Relaxed crystal structures

LaSnSb2 (P4/nmm), relaxed in r2SCAN:
{"group": "P4/nmm", "origin": 2, "cell": {"a": 4.44, "c": 12.198}, "sites": [["Sb", "2a", 0.75, 0.25, 0], ["Sn", "2b", 0.75, 0.25, 0.5], ["La", "2c", 0.25, 0.25, 0.2142], ["Sb", "2c", 0.25, 0.25, 0.7168]]}

LaTi3SnSb3 (Fmmm), relaxed in r2SCAN:
{"group": "Fmmm", "cell": {"a": 5.911, "b": 10.256, "c": 24.445}, "sites": [["La", "8i", 0, 0, 0.1934], ["Sn", "8i", 0, 0, 0.0616], ["Sb", "8h", 0, 0.328, 0], ["Sb", "16m", 0, 0.3392, 0.1824], ["Ti", "8i", 0, 0, 0.411], ["Ti", "16j", 0.25, 0.25, 0.093]]}

LaTi3SnBi3 (Fmmm), relaxed in r2SCAN:
{"group": "Fmmm", "cell": {"a": 5.966, "b": 10.373, "c": 25.181}, "sites": [["La", "8i", 0, 0, 0.1916], ["Sn", "8i", 0, 0, 0.063], ["Bi", "8h", 0, 0.3303, 0], ["Bi", "16m", 0, 0.338, 0.1841], ["Ti", "8i", 0, 0, 0.4096], ["Ti", "16j", 0.25, 0.25, 0.0931]]}

LaTi3PbBi3 (Fmmm), relaxed in r2SCAN:
{"group": "Fmmm", "cell": {"a": 6.001, "b": 10.438, "c": 25.231}, "sites": [["La", "8i", 0, 0, 0.1933], ["Pb", "8i", 0, 0, 0.0644], ["Bi", "8h", 0, 0.33, 0], ["Bi", "16m", 0, 0.338, 0.1838], ["Ti", "8i", 0, 0, 0.4097], ["Ti", "16j", 0.25, 0.25, 0.0932]]}

LaAuAl4Ge2 (R-3m), relaxed in r2SCAN:
{"group": "R-3m", "cell": {"a": 4.245, "c": 32.006}, "sites": [["La", "3a", 0, 0, 0], ["Au", "3b", 0, 0, 0.5], ["Ge", "6c", 0, 0, 0.2735], ["Al", "6c", 0, 0, 0.4193], ["Al", "6c", 0, 0, 0.1912]]}

LaTi3SnSb3 (Fmmm), relaxed in r2SCAN:
{"group": "Fmmm", "cell": {"a": 5.816, "b": 10.064, "c": 25.288}, "sites": [["La", "8i", 0, 0, 0.1963], ["Sb", "8i", 0, 0, 0.068], ["Sn", "8h", 0, 0.3306, 0], ["Sb", "16m", 0, 0.3375, 0.182], ["Ti", "8i", 0, 0, 0.4085], ["Ti", "16j", 0.25, 0.25, 0.0934]]}

LaTi3SnBi3 (Fmmm), relaxed in r2SCAN:
{"group": "Fmmm", "cell": {"a": 5.93, "b": 10.303, "c": 25.534}, "sites": [["La", "8i", 0, 0, 0.195], ["Bi", "8i", 0, 0, 0.0663], ["Sn", "8h", 0, 0.3303, 0], ["Bi", "16m", 0, 0.3371, 0.1827], ["Ti", "8i", 0, 0, 0.4103], ["Ti", "16j", 0.25, 0.25, 0.0916]]}

LaTi3SnSb3 (Fmm2), relaxed in r2SCAN:
{"group": "Fmm2", "cell": {"a": 25.127, "b": 5.834, "c": 10.092}, "sites": [["La", "8d", 0.1963, 0, 0], ["Sb", "8d", 0.0679, 0, -0.0012], ["Sb", "4a", 0, 0, 0.3286], ["Sb", "4a", 0, 0, 0.6687], ["Sb", "8d", 0.1801, 0, 0.3365], ["Sn", "8d", 0.1816, 0, 0.6607], ["Ti", "8d", 0.4118, 0, -0.001], ["Ti", "16e", 0.0907, 0.2511, 0.2482]]}

LaTi3SnSb3 (P3m1), relaxed in r2SCAN:
{"group": "P3m1", "cell": {"a": 4.154, "c": 13.513}, "sites": [["La", "1a", 0, 0, 0], ["Ti", "1a", 0, 0, 0.2747], ["Ti", "1a", 0, 0, 0.5026], ["Ti", "1a", 0, 0, 0.7266], ["Sb", "1b", "1/3", "2/3", 0.1641], ["Sn", "1c", "2/3", "1/3", 0.3894], ["Sb", "1b", "1/3", "2/3", 0.6121], ["Sb", "1c", "2/3", "1/3", 0.8376]]}
